Relaxed structures from a DFT study of an O vacancy near the interface of SiO2 on 4H-SiC(11-20)

They can include metastable forms and reference structures, such as a clean host or a free molecule. Learned potentials proposed many of the starting structures, and made any amorphous part.

A periodic cell (C80H4O56Si106, charge +2), relaxed in r2SCAN:
246
Lattice="10.6618 0 0 0 10.0772 0 0.455 0.5969 26.1351" pbc="T T T"
C 2.822 2.106 0.542
C 8.087 2.14 0.51
Si 2.803 0.188 0.594
Si 6.332 7.641 0.644
C 6.406 9.542 0.616
Si 8.113 0.242 0.705
Si 1.008 2.651 0.714
C 0.918 4.55 0.749
Si 4.549 5.217 0.699
C 4.539 7.104 0.653
C 10.036 7.247 0.713
C 1.077 9.542 0.736
Si 6.315 2.748 0.752
C 6.315 4.619 0.801
Si 9.906 5.373 0.759
Si 1.162 7.684 0.866
Si 9.009 2.75 2.116
Si 0.116 0.193 2.218
Si 5.441 0.173 2.16
C 0.114 2.077 2.231
C 5.448 2.06 2.248
Si 3.683 2.691 2.156
C 3.669 4.575 2.228
C 7.26 7.128 2.209
Si 3.709 7.736 2.236
Si 9.036 7.791 2.216
C 3.662 9.64 2.182
C 9.005 9.68 2.224
C 9.014 4.642 2.254
Si 1.893 5.181 2.263
Si 7.232 5.244 2.288
C 1.969 7.055 2.357
Si 2.795 0.189 3.739
C 2.784 2.08 3.726
C 8.125 2.107 3.713
C 6.348 9.634 3.723
Si 8.119 0.215 3.755
Si 1.003 2.699 3.772
Si 6.34 2.703 3.77
C 1.004 4.58 3.806
C 6.336 4.591 3.805
Si 4.562 5.22 3.766
Si 9.896 5.232 3.79
C 4.599 7.119 3.767
C 9.905 7.133 3.771
Si 1.027 7.737 3.814
Si 6.369 7.75 3.755
C 1.02 9.628 3.756
Si 0.126 0.187 5.307
Si 5.457 0.184 5.285
C 0.12 2.076 5.318
C 5.455 2.076 5.312
Si 3.675 2.702 5.28
Si 9.008 2.712 5.284
C 3.677 4.59 5.312
C 9.008 4.597 5.327
Si 1.902 5.221 5.326
Si 7.231 5.227 5.324
C 1.913 7.116 5.342
C 7.244 7.121 5.304
Si 3.692 7.741 5.303
Si 9.016 7.75 5.31
C 3.681 9.63 5.289
C 9.007 9.641 5.297
Si 2.793 0.183 6.836
Si 8.122 0.188 6.844
C 2.789 2.077 6.832
C 8.121 2.081 6.842
Si 6.344 2.704 6.849
Si 4.57 5.223 6.846
C 4.578 7.116 6.84
Si 6.353 7.742 6.841
C 6.347 9.63 6.833
Si 1.012 2.703 6.857
C 1.014 4.589 6.87
C 6.345 4.59 6.865
Si 9.902 5.227 6.855
C 9.906 7.121 6.85
Si 1.022 7.742 6.866
C 1.015 9.631 6.851
C 5.453 2.075 8.398
C 10.783 2.079 8.414
Si 3.675 2.701 8.371
Si 9.01 2.706 8.388
C 3.683 4.587 8.392
C 9.015 4.591 8.398
Si 1.909 5.223 8.401
Si 7.241 5.225 8.391
C 1.913 7.118 8.401
C 7.245 7.117 8.38
Si 3.69 7.738 8.376
Si 9.02 7.743 8.389
C 3.681 9.627 8.38
C 9.011 9.632 8.387
Si 5.456 10.258 8.381
Si 10.786 10.263 8.398
C 2.782 2.07 9.911
C 8.118 2.076 9.946
Si 6.344 2.703 9.934
C 6.355 4.587 9.94
Si 4.579 5.219 9.924
Si 9.913 5.224 9.928
C 4.587 7.11 9.903
C 9.918 7.117 9.926
Si 1.028 7.742 9.937
Si 6.363 7.738 9.916
C 1.01 9.636 9.945
C 6.345 9.628 9.926
Si 2.788 10.254 9.924
Si 8.122 10.259 9.931
Si 1.007 2.706 9.958
C 1.024 4.589 9.951
Si 3.66 2.696 11.435
C 7.28 7.113 11.445
Si 3.701 7.723 11.433
C 5.441 2.072 11.495
C 10.77 2.092 11.547
Si 8.999 2.708 11.488
C 3.693 4.574 11.468
C 9.033 4.59 11.472
Si 1.924 5.223 11.485
Si 7.259 5.22 11.464
C 1.926 7.117 11.47
Si 9.052 7.745 11.468
C 3.677 9.614 11.466
C 9.007 9.634 11.471
Si 5.444 10.256 11.466
Si 10.782 10.27 11.498
C 2.733 2.044 12.933
C 4.652 7.049 12.905
Si 6.336 2.703 13.022
C 6.377 4.573 13.029
Si 4.6 5.171 13.006
Si 9.948 5.24 12.993
C 9.953 7.125 13.015
Si 6.394 7.74 12.959
Si 1.073 7.757 13.023
C 0.997 9.637 13.041
C 6.314 9.634 13
Si 2.766 10.243 13
Si 8.097 10.236 13.015
C 8.088 2.054 13.06
Si 1.004 2.742 13.108
C 1.081 4.633 13.065
Si 3.542 2.622 14.449
Si 3.87 7.676 14.41
Si 8.973 2.744 14.545
C 9.043 4.62 14.51
Si 7.301 5.302 14.508
C 2.084 7.224 14.536
C 7.266 7.16 14.506
Si 9.029 7.711 14.547
C 3.717 9.543 14.505
C 8.992 9.569 14.499
C 5.353 2.028 14.631
C 3.729 4.507 14.596
Si 1.991 5.34 14.612
Si 5.488 10.2 14.604
Si 10.709 10.224 14.571
C 10.722 2.045 14.693
H 8.496 9.939 15.405
H 2.872 2.1 15.658
O 4.757 7.249 15.74
O 0.967 5.058 15.836
O 3.063 9.501 15.802
O 5.501 2.694 15.867
O 6.441 4.984 15.861
Si 10.023 5.336 15.948
O 9.724 6.947 15.861
O 6.209 9.441 15.86
O 0.57 9.451 15.912
Si 4.976 4.317 16.002
Si 6.3 7.79 15.987
Si 1.799 8.4 15.991
O 0.314 2.425 16.107
O 8.447 2.371 16.071
Si 9.657 2.84 17.123
O 9.6 4.494 17.267
O 1.742 7.55 17.341
O 4.34 4.617 17.427
O 6.934 7.403 17.415
Si 1.82 7.755 18.95
Si 7.201 8.056 18.892
O 8.673 8.733 18.87
Si 4.595 4.281 18.99
O 5.936 9.045 19.117
O 3.389 8.048 19.19
O 4.043 2.81 19.259
O 6.167 4.352 19.302
O 0.701 8.858 19.306
Si 9.417 2.299 19.441
O 9.827 0.791 19.726
O 3.838 10.435 19.689
Si 9.887 9.278 19.811
O 7.879 2.525 19.886
O 3.829 5.325 19.919
O 1.488 6.458 19.86
Si 4.5 9.005 19.861
O 7.195 7.026 20.117
Si 3.358 1.752 20.245
O 1.762 1.943 20.203
O 10.274 3.263 20.43
Si 6.976 3.687 20.543
Si 2.541 5.678 20.822
Si 1.004 2.973 21.195
O 7.815 4.834 21.298
O 9.706 8.835 21.347
O 1.808 4.363 21.374
O 4.703 8.581 21.403
O 5.951 3.129 21.639
Si 7.266 6.324 21.57
O 3.716 1.896 21.811
O 3.115 6.559 22.059
O 5.785 6.341 22.247
Si 4.506 7.329 22.404
Si 5.043 2.26 22.633
O 8.299 7.038 22.586
O 0.903 2.326 22.693
Si 9.016 8.473 22.75
O 5.834 0.926 23.027
O 7.913 9.562 23.184
Si 7.143 0.68 23.932
O 8.043 2.036 23.925
O 4.454 7.899 23.915
O 10.162 8.375 23.905
O 4.62 3.047 23.974
O 10.017 3.799 24.029
Si 0.831 3.139 24.093
O 2.22 3.997 24.274
O 7.57 4.586 24.415
Si 8.622 3.324 24.716
Si 3.643 3.704 25.063
O 7.433 7.438 25.445
Si 3.962 8.369 25.361
Si 10.295 9.007 25.373
O 6.452 10.516 25.411
O 4.273 5.142 25.522
Si 7.748 5.814 25.486
O 0.966 9.988 25.531
O 3.862 10.008 25.463
O 9.15 10.144 25.526
O 0.748 2.467 25.583
H 5.997 2.902 25.729
O 9.356 5.672 25.667
O 2.467 7.769 25.686
H 1.899 5.55 26.015

A periodic cell (C80H4O56Si106), relaxed in r2SCAN:
246
Lattice="10.6618 0 0 0 10.0772 0 0.455 0.5969 26.1351" pbc="T T T"
C 2.828 2.098 0.545
C 8.095 2.134 0.512
Si 2.805 0.174 0.604
C 6.415 9.536 0.628
Si 8.115 0.231 0.711
Si 1.015 2.646 0.726
Si 4.559 5.21 0.712
C 4.548 7.098 0.656
C 10.044 7.243 0.712
Si 6.339 7.64 0.653
C 1.086 9.534 0.744
Si 6.322 2.742 0.763
C 0.927 4.545 0.752
C 6.325 4.614 0.807
Si 9.916 5.371 0.767
Si 1.171 7.688 0.868
Si 9.018 2.748 2.124
Si 0.124 0.189 2.214
Si 5.445 0.165 2.167
C 0.12 2.074 2.235
Si 3.691 2.685 2.166
C 3.677 4.568 2.23
C 7.266 7.124 2.211
Si 3.712 7.731 2.243
Si 9.043 7.788 2.217
C 3.669 9.635 2.186
C 9.012 9.676 2.223
C 5.456 2.054 2.251
C 9.023 4.639 2.256
Si 1.903 5.177 2.272
Si 7.243 5.24 2.299
C 1.974 7.049 2.356
Si 2.796 0.184 3.741
C 2.789 2.076 3.727
C 8.131 2.105 3.713
C 6.353 9.631 3.726
Si 8.125 0.211 3.755
Si 1.007 2.696 3.779
Si 6.346 2.698 3.777
C 1.01 4.577 3.806
C 6.344 4.588 3.806
Si 4.57 5.214 3.775
Si 9.904 5.229 3.797
C 4.604 7.115 3.768
C 9.909 7.131 3.772
Si 1.03 7.735 3.813
Si 6.374 7.747 3.758
C 1.023 9.626 3.757
Si 0.129 0.183 5.306
Si 5.46 0.181 5.285
C 0.125 2.074 5.318
C 5.46 2.075 5.312
Si 3.679 2.698 5.286
Si 9.012 2.708 5.29
C 3.681 4.588 5.312
C 9.013 4.596 5.326
Si 1.906 5.217 5.332
Si 7.236 5.223 5.331
C 1.914 7.114 5.341
C 7.247 7.119 5.305
Si 3.693 7.739 5.304
Si 9.018 7.749 5.31
C 3.683 9.628 5.288
C 9.009 9.64 5.298
Si 2.794 0.181 6.836
Si 8.123 0.187 6.843
C 2.791 2.076 6.832
C 8.123 2.081 6.84
C 4.578 7.115 6.839
Si 6.353 7.741 6.841
C 6.346 9.63 6.833
Si 1.012 2.7 6.863
Si 6.344 2.7 6.856
C 1.017 4.588 6.869
C 6.347 4.59 6.864
Si 4.572 5.219 6.852
Si 9.903 5.223 6.861
C 9.907 7.12 6.851
Si 1.022 7.741 6.867
C 1.015 9.63 6.851
C 5.455 2.076 8.398
C 10.784 2.079 8.413
Si 3.675 2.697 8.379
Si 9.008 2.703 8.396
C 3.683 4.587 8.391
C 9.015 4.591 8.396
Si 1.908 5.219 8.406
Si 7.239 5.221 8.398
C 1.911 7.116 8.4
C 7.243 7.117 8.379
Si 3.688 7.737 8.376
Si 9.018 7.742 8.389
C 3.678 9.626 8.379
C 9.008 9.632 8.386
Si 5.456 10.258 8.381
Si 10.786 10.262 8.398
C 2.783 2.07 9.913
C 8.117 2.078 9.944
Si 6.339 2.699 9.948
C 1.022 4.588 9.95
C 6.353 4.588 9.938
Si 4.577 5.215 9.93
Si 9.909 5.22 9.932
C 4.583 7.109 9.901
C 9.914 7.117 9.925
Si 1.024 7.742 9.937
Si 6.359 7.739 9.915
C 1.006 9.635 9.944
C 6.34 9.63 9.924
Si 2.786 10.254 9.924
Si 8.118 10.26 9.93
Si 1.008 2.701 9.967
Si 3.661 2.69 11.45
C 7.273 7.115 11.442
Si 3.696 7.724 11.431
C 5.442 2.078 11.497
C 10.768 2.092 11.542
Si 8.998 2.703 11.495
C 3.688 4.572 11.468
C 9.028 4.59 11.469
Si 1.92 5.219 11.488
Si 7.25 5.218 11.47
C 1.92 7.116 11.467
Si 9.043 7.746 11.466
C 3.671 9.615 11.463
C 9.001 9.635 11.469
Si 5.438 10.263 11.466
Si 10.776 10.271 11.497
C 2.725 2.044 12.933
C 4.645 7.045 12.898
C 8.091 2.062 13.046
C 6.374 4.58 13.026
Si 4.593 5.168 13.01
Si 9.94 5.237 12.989
C 9.945 7.123 13.011
Si 6.379 7.75 12.953
Si 1.063 7.755 13.022
C 0.988 9.635 13.04
C 6.303 9.641 12.999
Si 2.757 10.242 13.002
Si 8.083 10.242 13.009
Si 1.007 2.733 13.111
Si 6.331 2.697 13.059
C 1.072 4.629 13.064
Si 3.848 7.686 14.393
Si 3.562 2.602 14.455
Si 8.968 2.739 14.532
C 9.03 4.62 14.506
Si 7.283 5.309 14.503
C 2.068 7.21 14.532
C 7.258 7.168 14.496
Si 9.015 7.715 14.536
C 3.716 9.527 14.486
C 8.984 9.569 14.492
C 5.348 2.046 14.584
C 3.718 4.506 14.594
Si 1.985 5.333 14.608
Si 5.442 10.226 14.593
Si 10.696 10.225 14.566
C 10.712 2.045 14.687
H 8.479 9.935 15.394
H 2.856 2.096 15.649
O 4.744 7.259 15.727
O 0.953 5.053 15.834
O 3.049 9.485 15.809
O 6.189 9.46 15.847
O 5.454 2.704 15.898
O 6.427 5.014 15.861
Si 10.011 5.337 15.933
O 9.707 6.948 15.857
O 0.553 9.442 15.908
Si 4.977 4.301 15.993
Si 6.28 7.809 15.96
Si 1.79 8.393 15.97
O 0.308 2.423 16.122
O 8.436 2.376 16.068
Si 9.651 2.847 17.103
O 9.589 4.501 17.264
O 1.726 7.552 17.338
O 4.346 4.648 17.425
O 6.919 7.431 17.401
Si 1.821 7.759 18.934
Si 7.197 8.062 18.873
O 8.674 8.73 18.879
Si 4.601 4.295 18.972
O 5.944 9.058 19.135
O 3.389 8.061 19.185
O 4.037 2.83 19.265
O 6.173 4.346 19.302
O 0.705 8.858 19.32
Si 9.42 2.309 19.419
O 9.831 0.798 19.707
O 3.847 10.447 19.69
Si 9.89 9.287 19.808
O 7.887 2.523 19.901
O 3.849 5.336 19.925
O 1.5 6.462 19.854
Si 4.5 9.013 19.859
O 7.185 7.019 20.094
Si 3.365 1.764 20.246
O 1.767 1.939 20.212
O 10.28 3.263 20.424
Si 6.979 3.687 20.543
Si 2.553 5.682 20.814
Si 1.006 2.975 21.194
O 7.816 4.841 21.294
O 1.816 4.365 21.36
O 4.69 8.589 21.404
O 9.711 8.863 21.351
O 5.956 3.135 21.645
Si 7.266 6.333 21.553
O 3.726 1.901 21.812
O 3.117 6.559 22.06
O 5.789 6.353 22.237
Si 4.506 7.335 22.407
Si 5.051 2.264 22.64
O 8.304 7.051 22.558
O 0.91 2.334 22.692
Si 9.018 8.485 22.751
O 5.843 0.931 23.03
O 7.908 9.565 23.18
Si 7.148 0.683 23.947
O 8.049 2.04 23.925
O 4.457 7.899 23.916
O 10.159 8.375 23.904
O 4.624 3.051 23.975
O 10.022 3.793 24.032
Si 0.839 3.138 24.102
O 2.231 3.993 24.273
O 7.582 4.586 24.419
Si 8.629 3.32 24.733
Si 3.649 3.698 25.078
O 7.439 7.431 25.447
Si 3.97 8.363 25.372
Si 10.304 9.011 25.378
O 6.453 10.512 25.414
O 4.284 5.137 25.527
Si 7.757 5.809 25.5
O 0.972 9.98 25.517
O 3.87 10.001 25.466
O 9.145 10.137 25.521
O 0.758 2.467 25.586
H 6.004 2.908 25.735
O 9.367 5.666 25.671
O 2.477 7.76 25.686
H 1.911 5.546 26.021

A periodic cell (C80H4O56Si106, charge +1, net moment 1 μB), relaxed in r2SCAN:
246
Lattice="10.6618 0 0 0 10.0772 0 0.455 0.5969 26.1351" pbc="T T T"
C 8.085 2.118 0.527
Si 2.796 0.161 0.617
C 2.819 2.083 0.56
C 6.405 9.522 0.642
Si 8.106 0.217 0.724
Si 1.006 2.632 0.74
Si 4.549 5.196 0.723
C 4.538 7.084 0.671
C 10.034 7.228 0.728
Si 6.329 7.625 0.665
Si 6.313 2.727 0.775
C 0.917 4.53 0.767
C 6.315 4.599 0.821
Si 9.906 5.356 0.779
C 1.076 9.52 0.759
Si 1.161 7.673 0.882
Si 9.009 2.733 2.135
Si 0.114 0.175 2.228
Si 5.435 0.15 2.179
Si 3.682 2.67 2.178
C 3.667 4.554 2.246
C 7.256 7.109 2.227
Si 9.033 7.774 2.23
C 3.659 9.621 2.202
C 9.003 9.661 2.239
C 5.446 2.039 2.267
C 0.111 2.059 2.251
C 9.013 4.624 2.271
Si 1.893 5.163 2.284
Si 7.233 5.226 2.31
Si 3.703 7.716 2.255
C 1.964 7.035 2.372
C 2.78 2.061 3.743
C 8.122 2.09 3.729
C 6.344 9.617 3.742
Si 2.787 0.169 3.753
Si 8.115 0.196 3.768
Si 0.998 2.682 3.791
Si 6.337 2.684 3.789
C 1 4.563 3.822
C 6.333 4.574 3.821
Si 4.56 5.2 3.786
Si 9.894 5.215 3.809
C 4.595 7.101 3.784
C 9.899 7.117 3.788
Si 1.02 7.72 3.826
Si 6.364 7.733 3.771
C 1.013 9.611 3.774
Si 0.12 0.169 5.318
Si 5.451 0.167 5.298
C 0.115 2.06 5.334
C 5.45 2.06 5.329
Si 3.67 2.684 5.297
Si 9.004 2.694 5.301
C 3.671 4.573 5.328
C 9.004 4.581 5.343
Si 1.897 5.203 5.343
Si 7.227 5.209 5.342
C 7.238 7.105 5.321
Si 3.684 7.724 5.316
Si 9.009 7.734 5.323
C 3.674 9.614 5.305
C 9 9.626 5.315
C 1.906 7.099 5.358
Si 2.785 0.167 6.848
C 2.782 2.061 6.848
Si 8.115 0.172 6.855
C 8.114 2.066 6.858
Si 1.004 2.686 6.873
Si 6.336 2.687 6.866
C 1.008 4.574 6.886
C 6.338 4.575 6.881
Si 4.563 5.206 6.862
Si 9.895 5.21 6.871
C 4.569 7.1 6.856
C 9.898 7.106 6.867
Si 1.014 7.727 6.879
Si 6.345 7.727 6.853
C 1.006 9.616 6.868
C 6.338 9.615 6.85
C 5.445 2.06 8.414
C 10.775 2.064 8.43
Si 3.666 2.684 8.387
Si 9 2.689 8.404
C 3.675 4.572 8.407
C 9.007 4.577 8.414
Si 1.899 5.206 8.417
Si 7.232 5.208 8.406
C 1.903 7.103 8.417
C 7.236 7.102 8.396
Si 3.68 7.723 8.388
Si 9.011 7.728 8.401
C 3.671 9.612 8.396
C 9.001 9.617 8.403
Si 5.448 10.242 8.393
Si 10.778 10.248 8.41
C 2.772 2.056 9.927
Si 4.569 5.203 9.938
Si 9.902 5.208 9.942
C 4.577 7.095 9.919
C 9.908 7.102 9.942
Si 1.018 7.728 9.95
Si 6.353 7.724 9.928
C 6.334 9.614 9.942
Si 2.777 10.239 9.935
Si 8.112 10.244 9.943
C 8.108 2.063 9.962
Si 0.997 2.69 9.975
Si 6.333 2.687 9.95
C 1.014 4.575 9.967
C 6.345 4.572 9.955
C 0.999 9.622 9.961
Si 3.69 7.71 11.444
C 5.429 2.059 11.51
Si 3.649 2.68 11.451
Si 8.988 2.692 11.504
C 3.681 4.56 11.483
C 9.021 4.575 11.488
Si 1.912 5.208 11.499
Si 7.247 5.204 11.477
C 1.915 7.103 11.485
C 7.269 7.098 11.46
Si 9.04 7.731 11.48
C 3.666 9.601 11.482
C 8.996 9.62 11.487
Si 5.433 10.242 11.478
Si 10.771 10.256 11.511
C 10.759 2.078 11.563
C 2.721 2.031 12.946
C 4.641 7.035 12.918
Si 6.324 2.688 13.036
C 6.364 4.559 13.044
Si 4.587 5.158 13.017
Si 9.936 5.226 13.005
C 9.941 7.11 13.029
Si 1.059 7.744 13.036
Si 6.38 7.726 12.97
C 6.302 9.62 13.015
Si 2.754 10.23 13.013
Si 8.085 10.221 13.027
C 8.074 2.042 13.075
Si 0.992 2.726 13.126
C 1.069 4.619 13.08
C 0.986 9.624 13.057
Si 3.855 7.666 14.419
Si 3.529 2.61 14.461
C 9.03 4.605 14.524
Si 7.287 5.287 14.518
C 7.254 7.144 14.517
C 2.072 7.209 14.55
C 3.708 9.529 14.517
C 8.981 9.553 14.512
C 5.342 2.015 14.643
Si 8.962 2.727 14.557
C 3.715 4.495 14.61
Si 1.976 5.328 14.623
Si 9.015 7.698 14.556
Si 5.473 10.186 14.614
Si 10.694 10.211 14.584
C 10.708 2.032 14.704
H 8.482 9.922 15.417
H 2.862 2.09 15.671
O 4.744 7.235 15.751
O 3.051 9.485 15.819
O 5.481 2.677 15.884
O 0.953 5.047 15.851
O 6.429 4.968 15.874
O 9.708 6.935 15.875
O 0.556 9.437 15.927
O 6.195 9.427 15.874
Si 4.963 4.305 16.011
Si 10.008 5.323 15.957
Si 6.287 7.775 15.993
Si 1.787 8.385 15.998
O 0.301 2.416 16.13
O 8.431 2.361 16.087
Si 9.646 2.831 17.132
O 9.585 4.486 17.281
O 4.334 4.603 17.442
O 6.923 7.386 17.423
O 1.732 7.538 17.355
Si 7.195 8.027 18.901
O 8.671 8.695 18.892
Si 4.593 4.264 19.002
Si 1.817 7.735 18.96
O 5.939 9.023 19.137
O 3.383 8.046 19.2
O 4.004 2.811 19.283
O 6.168 4.304 19.305
O 0.696 8.827 19.337
Si 9.415 2.283 19.445
O 9.826 0.768 19.699
O 3.865 10.43 19.703
Si 9.881 9.259 19.826
O 7.882 2.495 19.919
O 3.856 5.327 19.936
O 1.5 6.429 19.865
Si 4.502 8.989 19.878
O 7.177 6.987 20.119
O 1.754 1.891 20.234
Si 3.353 1.732 20.27
O 10.279 3.236 20.442
Si 6.971 3.657 20.56
Si 2.554 5.655 20.83
Si 1.005 2.943 21.212
O 7.805 4.811 21.311
O 1.828 4.327 21.362
O 4.694 8.559 21.418
O 9.695 8.849 21.369
O 5.936 3.108 21.65
Si 7.259 6.303 21.581
O 3.712 1.873 21.834
O 3.112 6.535 22.075
O 5.783 6.325 22.264
Si 4.501 7.31 22.426
O 8.302 7.025 22.577
Si 5.038 2.241 22.658
O 0.902 2.312 22.713
Si 9.008 8.463 22.771
O 5.834 0.91 23.046
O 7.896 9.54 23.202
O 8.039 2.02 23.939
O 4.447 7.882 23.932
O 10.152 8.358 23.92
Si 7.139 0.663 23.963
O 4.615 3.035 23.99
O 10.012 3.776 24.045
Si 0.828 3.121 24.119
O 2.22 3.977 24.288
O 7.571 4.569 24.433
Si 8.619 3.303 24.743
Si 3.639 3.684 25.09
Si 3.96 8.348 25.386
Si 10.295 8.995 25.392
O 6.443 10.498 25.431
O 4.273 5.122 25.541
Si 7.748 5.793 25.512
O 7.429 7.416 25.463
O 0.962 9.966 25.535
O 3.86 9.987 25.482
O 9.136 10.122 25.537
O 0.746 2.451 25.604
H 5.993 2.89 25.75
O 9.357 5.649 25.685
O 2.466 7.745 25.702
H 1.9 5.531 26.035

A periodic cell (C80H4O56Si106), relaxed in HSE06:
246
Lattice="10.6618 0 0 0 10.0772 0 0.455 0.5969 26.1351" pbc="T T T"
C 8.089 2.119 0.54
Si 2.795 0.155 0.624
C 2.825 2.08 0.563
C 6.406 9.523 0.642
Si 8.107 0.215 0.736
Si 1.013 2.633 0.744
Si 4.554 5.195 0.737
C 4.54 7.081 0.671
C 10.039 7.228 0.73
Si 6.332 7.622 0.674
Si 6.317 2.729 0.786
C 0.923 4.531 0.775
C 6.318 4.598 0.838
Si 9.912 5.356 0.795
C 1.072 9.519 0.755
Si 1.165 7.674 0.89
Si 9.012 2.732 2.144
Si 5.439 0.147 2.182
Si 0.119 0.173 2.23
C 0.114 2.058 2.25
Si 3.685 2.667 2.182
C 7.262 7.109 2.229
Si 9.039 7.774 2.235
C 3.663 9.619 2.202
C 9.008 9.661 2.242
C 5.449 2.036 2.269
C 3.671 4.551 2.251
C 9.018 4.624 2.278
Si 1.898 5.16 2.291
Si 7.239 5.226 2.323
Si 3.707 7.715 2.257
C 1.97 7.032 2.374
C 2.782 2.06 3.739
C 8.125 2.09 3.727
C 6.348 9.617 3.739
Si 2.79 0.169 3.753
Si 8.119 0.196 3.77
Si 1.001 2.68 3.792
Si 6.34 2.683 3.791
C 1.005 4.562 3.822
C 6.338 4.573 3.823
Si 4.566 5.2 3.789
Si 9.9 5.215 3.814
C 4.601 7.1 3.78
C 9.905 7.116 3.785
Si 1.025 7.72 3.827
Si 6.37 7.733 3.772
C 1.018 9.611 3.77
Si 0.123 0.169 5.315
Si 5.454 0.168 5.294
C 0.118 2.06 5.328
C 5.452 2.061 5.323
Si 3.673 2.684 5.295
Si 9.007 2.694 5.3
C 3.676 4.574 5.323
C 9.008 4.582 5.338
Si 1.902 5.203 5.343
Si 7.232 5.209 5.344
C 7.244 7.105 5.315
Si 3.689 7.725 5.312
Si 9.014 7.735 5.32
C 3.678 9.614 5.297
C 9.004 9.626 5.308
C 1.912 7.1 5.351
Si 2.788 0.169 6.841
Si 8.117 0.174 6.849
C 2.784 2.063 6.837
C 8.116 2.068 6.847
C 4.575 7.101 6.844
Si 6.349 7.728 6.847
C 6.341 9.617 6.838
Si 1.006 2.687 6.869
Si 6.338 2.687 6.862
C 1.012 4.575 6.876
C 6.342 4.577 6.872
Si 4.568 5.206 6.859
Si 9.9 5.21 6.868
C 9.904 7.107 6.856
Si 1.018 7.728 6.873
C 1.01 9.618 6.857
C 5.448 2.064 8.4
C 10.778 2.067 8.416
Si 3.669 2.686 8.38
Si 9.002 2.691 8.398
C 3.679 4.575 8.394
C 9.011 4.579 8.399
Si 1.904 5.207 8.409
Si 7.235 5.209 8.401
C 1.909 7.104 8.403
C 7.241 7.104 8.381
Si 3.684 7.725 8.377
Si 9.014 7.731 8.391
C 3.674 9.614 8.38
C 9.003 9.62 8.388
Si 5.45 10.247 8.382
Si 10.78 10.25 8.399
C 2.776 2.059 9.91
C 8.11 2.067 9.942
Si 6.333 2.688 9.946
C 1.018 4.577 9.949
C 6.349 4.577 9.937
Si 4.573 5.204 9.928
Si 9.905 5.209 9.93
C 4.581 7.098 9.899
C 9.912 7.105 9.922
Si 1.021 7.731 9.936
Si 6.356 7.729 9.913
C 1.001 9.624 9.942
C 6.336 9.618 9.921
Si 2.78 10.244 9.921
Si 8.113 10.249 9.927
Si 1.001 2.69 9.967
Si 3.655 2.68 11.443
C 7.272 7.105 11.436
Si 3.693 7.714 11.425
C 5.435 2.068 11.49
C 10.761 2.083 11.538
Si 8.992 2.693 11.49
C 3.684 4.563 11.463
C 9.023 4.58 11.464
Si 1.917 5.209 11.483
Si 7.247 5.208 11.466
C 1.918 7.106 11.463
Si 9.041 7.737 11.46
C 3.667 9.605 11.457
C 8.996 9.625 11.462
Si 5.433 10.253 11.457
Si 10.771 10.261 11.489
C 2.716 2.035 12.922
C 4.644 7.036 12.888
Si 6.377 7.742 12.943
C 8.085 2.053 13.039
Si 6.325 2.687 13.047
C 6.37 4.57 13.017
Si 4.59 5.159 13.001
Si 9.938 5.229 12.978
C 9.944 7.114 13
Si 1.062 7.748 13.013
C 0.985 9.627 13.028
C 6.298 9.633 12.987
Si 2.753 10.234 12.991
Si 8.078 10.233 12.998
Si 0.998 2.723 13.104
C 1.068 4.62 13.056
Si 3.559 2.596 14.437
Si 3.848 7.683 14.379
Si 8.966 2.732 14.52
C 9.026 4.613 14.492
Si 7.279 5.304 14.49
C 2.069 7.205 14.522
C 7.255 7.163 14.484
Si 9.014 7.707 14.519
C 3.705 9.524 14.479
C 8.98 9.562 14.477
Si 10.691 10.219 14.549
C 5.344 2.043 14.569
C 3.715 4.5 14.581
Si 1.984 5.328 14.593
Si 5.434 10.222 14.573
C 10.71 2.042 14.684
H 8.474 9.926 15.379
H 2.862 2.095 15.638
O 4.744 7.264 15.712
O 6.419 5.013 15.845
O 0.951 5.055 15.817
O 9.703 6.941 15.838
O 3.044 9.483 15.781
O 6.187 9.461 15.823
O 5.46 2.697 15.863
Si 10.011 5.334 15.912
Si 6.278 7.814 15.943
O 0.551 9.436 15.887
Si 4.979 4.287 15.975
Si 1.789 8.394 15.956
O 0.302 2.424 16.094
O 8.442 2.375 16.057
Si 9.655 2.853 17.084
O 9.594 4.503 17.242
O 1.728 7.572 17.334
O 4.354 4.616 17.412
O 6.914 7.455 17.388
Si 1.798 7.76 18.933
Si 7.174 8.064 18.87
O 8.643 8.74 18.911
Si 4.589 4.284 18.965
O 5.915 9.045 19.14
O 3.356 8.074 19.208
O 4.009 2.832 19.272
O 6.153 4.326 19.315
O 0.669 8.838 19.324
Si 9.425 2.323 19.404
O 9.834 0.808 19.658
O 3.846 10.456 19.694
O 1.486 6.456 19.842
Si 9.87 9.303 19.815
O 7.898 2.541 19.898
O 3.833 5.341 19.892
Si 4.478 9.016 19.87
O 7.158 7.001 20.07
O 1.765 1.927 20.245
Si 3.361 1.764 20.262
O 10.289 3.263 20.416
Si 6.976 3.685 20.55
Si 2.548 5.684 20.795
Si 1.004 2.982 21.203
O 7.797 4.852 21.296
O 1.82 4.368 21.351
O 4.666 8.602 21.416
O 9.706 8.935 21.374
Si 7.256 6.348 21.54
O 5.975 3.117 21.662
O 3.742 1.899 21.821
O 3.117 6.556 22.039
O 5.788 6.383 22.239
Si 4.491 7.342 22.41
O 8.31 7.078 22.515
Si 5.057 2.263 22.658
O 0.903 2.359 22.706
Si 9.015 8.505 22.758
O 5.846 0.937 23.069
O 7.898 9.563 23.215
O 4.423 7.885 23.925
O 10.147 8.376 23.918
Si 7.148 0.682 23.984
O 8.054 2.03 23.966
O 4.614 3.052 23.986
Si 0.835 3.142 24.125
O 10.017 3.786 24.068
O 2.226 3.991 24.303
O 7.58 4.571 24.458
Si 8.629 3.311 24.773
Si 3.646 3.686 25.099
Si 3.956 8.346 25.389
Si 10.295 8.998 25.398
O 6.455 10.506 25.448
Si 7.753 5.79 25.538
O 7.432 7.407 25.476
O 0.96 9.966 25.549
O 3.861 9.981 25.491
O 9.135 10.119 25.55
O 0.761 2.458 25.601
O 4.281 5.119 25.556
O 9.36 5.646 25.705
O 2.465 7.747 25.708
H 5.998 2.903 25.754
H 1.904 5.534 26.043
